Relaxed surfaces of TlAl7Si16O48 (P1)

Miller indices refer to the conventional cell with roughly a = 10.4 Å, b = 10.3 Å, c = 10.4 Å, alpha = 63.7°, beta = 60.1°, gamma = 84.9°. A slab's termination, or an adsorbate's site, needn't be the most stable one. Unless it was free, the lattice is the bulk crystal's, which may come from another functional.

A (010) slab (14 Al, 96 O, 32 Si and 2 Tl atoms), relaxed in r2SCAN+rVV10 with the first 56 atoms held:
144
Lattice="10.5251 0 0 5.2234 9.1573 0 0 0 30.4111" pbc="T T F"
O 1.984 2.055 11.739
O 7.115 2.324 11.732
O 4.992 4.136 11.727
O 4.482 6.906 11.726
O 9.698 6.898 11.733
O 7.655 8.646 11.734
O 12.9 8.75 11.71
O 9.892 4.228 11.814
Si 2.073 2.317 13.344
Si 4.744 3.976 13.336
Si 4.714 6.98 13.336
Si 9.979 6.969 13.349
Si 12.693 8.551 13.323
Si 7.286 2.39 13.364
Si 9.939 3.984 13.419
Si 7.442 8.514 13.359
O 3.449 3.077 13.697
O 6.171 7.577 13.698
O 11.44 7.586 13.656
O 8.685 3.057 13.825
O 11.332 3.235 13.79
O 7.214 0.873 13.936
O 4.586 5.477 13.932
O 14.057 7.921 13.931
O 2 0.839 13.998
O 6.064 3.266 13.951
O 9.881 5.489 14.018
O 8.805 7.891 13.973
O 5.367 1.52 16.436
O 13.349 6.096 16.393
O 10.658 1.493 16.495
O 4.336 3.938 16.458
O 9.55 3.905 16.485
O 8.036 6.088 16.501
O 6.954 8.514 16.509
O 10.668 6.304 16.636
O 12.155 8.496 16.626
O 2.749 1.828 16.743
O 8.022 1.768 16.769
O 5.419 6.374 16.762
Si 12.105 6.919 17.025
Si 1.503 0.856 17.089
Si 6.707 0.885 17.089
Si 4.2 2.449 17.083
Si 9.468 2.407 17.114
Si 4.148 5.429 17.063
Si 9.391 5.409 17.068
Si 6.857 7.013 17.111
O 12.319 6.767 18.623
O 1.328 0.689 18.702
O 6.41 0.894 18.691
O 4.428 2.583 18.703
O 9.767 2.564 18.71
O 3.969 5.227 18.685
O 9.242 5.288 18.702
O 7.113 7.099 18.728
O 1.837 1.333 7.198
O 9.585 5.899 7.236
O 7.05 1.328 7.3
O 5.897 3.711 7.308
O 4.348 5.867 7.304
O 13.659 8.232 7.286
O 8.501 8.29 7.258
O 9.681 1.395 7.403
O 11.057 3.666 7.432
O 6.967 6.141 7.546
O 4.43 1.52 7.565
O 12.239 6.038 7.571
Si 11.073 2.089 7.822
Si 3.131 0.621 7.875
Si 8.364 0.58 7.871
Si 5.842 2.211 7.913
Si 5.7 5.206 7.905
Si 10.894 5.215 7.901
Si 13.653 6.741 7.92
Si 8.398 6.802 7.885
O 11.274 1.943 9.424
O 2.942 0.421 9.496
O 8.218 0.477 9.507
O 6.088 2.291 9.532
O 5.52 5.038 9.516
O 10.6 5.238 9.502
O 8.623 6.932 9.508
O 13.95 6.904 9.518
O 2.955 4.348 9.923
O 8.012 4.295 9.951
O 5.494 8.632 10.019
O 10.766 8.793 9.973
Al 1.514 0.691 10.602
Al 6.776 0.876 10.615
Al 6.391 3.734 10.629
Tl 11.55 3.655 10.64
Al 4.157 5.493 10.627
Al 9.196 5.526 10.637
Al 9.09 8.331 10.615
Al 14.307 8.313 10.612
O 7.52 5.065 11.227
O 10.375 0.29 11.293
O 5.104 0.383 11.274
O 13.063 5.079 11.306
O 9.282 0.018 19.1
O 9.042 9.107 19.14
O 11.824 4.295 19.205
O 6.571 4.45 19.164
Al 10.492 1.15 19.812
Al 5.004 1.181 19.829
Al 4.897 3.984 19.808
Al 10.116 3.971 19.807
Al 13.071 5.504 19.794
Al 7.806 5.69 19.814
Al 7.421 8.545 19.82
Tl 12.584 8.474 19.84
O 3.324 0.722 20.414
O 8.866 0.748 20.484
O 11.405 5.107 20.481
O 6.132 5.199 20.465
O 5.506 2.552 20.929
O 10.813 2.557 20.918
O 3.462 4.299 20.925
O 8.711 4.41 20.902
O 13.532 6.863 20.937
O 8.149 7.145 20.93
O 6.015 8.943 20.915
O 10.918 9.044 21.01
Si 5.788 2.627 22.546
Si 11.039 2.627 22.529
Si 3.242 4.165 22.547
Si 8.502 4.218 22.516
Si 13.612 7.121 22.543
Si 5.755 8.785 22.521
Si 8.309 7.215 22.566
Si 10.962 8.81 22.614
O 7.221 3.299 22.846
O 1.955 3.258 22.893
O 14.959 7.93 22.894
O 9.668 7.953 23.046
O 12.318 7.999 22.991
O 10.935 1.125 23.129
O 9.841 3.544 23.126
O 8.299 5.7 23.134
O 7.043 8.032 23.149
O 5.752 1.151 23.229
O 4.583 3.508 23.171
O 13.581 5.644 23.201
